Relaxed crystal structures

RbCrCl3 (C2/m), relaxed in r2SCAN+U:
{"group": "C2/m", "cell": {"a": 12.234, "b": 7.039, "c": 6.304, "beta": 94.24}, "sites": [["Cr", "2a", 0, 0, 0], ["Cr", "2c", 0, 0, 0.5], ["Rb", "4i", 0.3339, 0, 0.7647], ["Cl", "4i", 0.1659, 0, 0.3252], ["Cl", "8j", 0.9204, 0.2391, 0.2146]]}

CsCrCl3 (I4/mcm), relaxed in r2SCAN+U:
{"group": "I4/mcm", "cell": {"a": 7.355, "c": 9.92}, "sites": [["Cs", "4a", 0, 0, 0.25], ["Cr", "4d", 0, 0.5, 0], ["Cl", "4b", 0, 0.5, 0.25], ["Cl", "8h", 0.23, 0.73, 0]]}

LiCr2Cl6 (C2), relaxed in r2SCAN+U:
{"group": "C2", "cell": {"a": 6.197, "b": 10.425, "c": 5.615, "beta": 93.41}, "sites": [["Cr", "2a", 0, 0.3333, 0], ["Li", "2a", 0, 0.6593, 0], ["Cr", "2b", 0, 0.0018, 0.5], ["Cl", "4c", 0.3492, 0.9882, 0.2384], ["Cl", "4c", 0.8446, 0.1683, 0.2445], ["Cl", "4c", 0.8282, 0.8297, 0.2498]]}

NaCr2Cl6 (P1), relaxed in r2SCAN+U:
{"group": "P1", "cell": {"a": 6.766, "b": 6.809, "c": 6.589, "alpha": 58.49, "beta": 58.31, "gamma": 55.78}, "sites": [["Cr", "1a", 0, 0, 0], ["Cr", "1a", 0.4999, 0.5039, 0.494], ["Na", "1a", 0.2921, 0.2924, 0.3051], ["Cl", "1a", 0.7394, 0.3699, 0.124], ["Cl", "1a", 0.247, 0.6376, 0.8619], ["Cl", "1a", 0.1223, 0.7518, 0.3708], ["Cl", "1a", 0.8646, 0.2308, 0.6353], ["Cl", "1a", 0.3454, 0.1223, 0.7658], ["Cl", "1a", 0.6595, 0.8641, 0.2294]]}

Na2MnCl6 (R3), relaxed in r2SCAN+U:
{"group": "R3", "cell": {"a": 6.654, "c": 16.935}, "sites": [["Mn", "3a", 0, 0, 0], ["Na", "3a", 0, 0, 0.3034], ["Na", "3a", 0, 0, 0.7896], ["Cl", "9b", 0.6931, 0.9424, 0.0784], ["Cl", "9b", 0.3028, 0.0519, 0.921]]}

NaCrCl3 (C2/c), relaxed in r2SCAN+U:
{"group": "I2/a", "cell": {"a": 9.371, "b": 6.771, "c": 7.146, "beta": 91.68}, "sites": [["Cr", "4a", 0, 0, 0], ["Na", "4e", 0.25, 0.4628, 0], ["Cl", "4e", 0.25, 0.8743, 0], ["Cl", "8f", 0.0642, 0.2497, 0.2218]]}

LiCrCl3 (Cc), relaxed in r2SCAN+U:
{"group": "Cc", "cell": {"a": 12.091, "b": 6.609, "c": 6.84, "beta": 132.06}, "sites": [["Cr", "4a", 0, 0.2511, 0], ["Li", "4a", 0.6824, 0.2442, 0.2915], ["Cl", "4a", 0.9315, 0.6068, 0.1069], ["Cl", "4a", 0.0869, 0.0831, 0.3886], ["Cl", "4a", 0.7487, 0.1043, 0.7319]]}

TlCrCl3 (C2/c), relaxed in r2SCAN+U:
{"group": "I2/a", "cell": {"a": 9.615, "b": 7.283, "c": 7.142, "beta": 90.5}, "sites": [["Cr", "4a", 0, 0, 0], ["Tl", "4e", 0.25, 0.4952, 0], ["Cl", "4e", 0.25, 0.9404, 0], ["Cl", "8f", 0.0297, 0.2332, 0.2329]]}
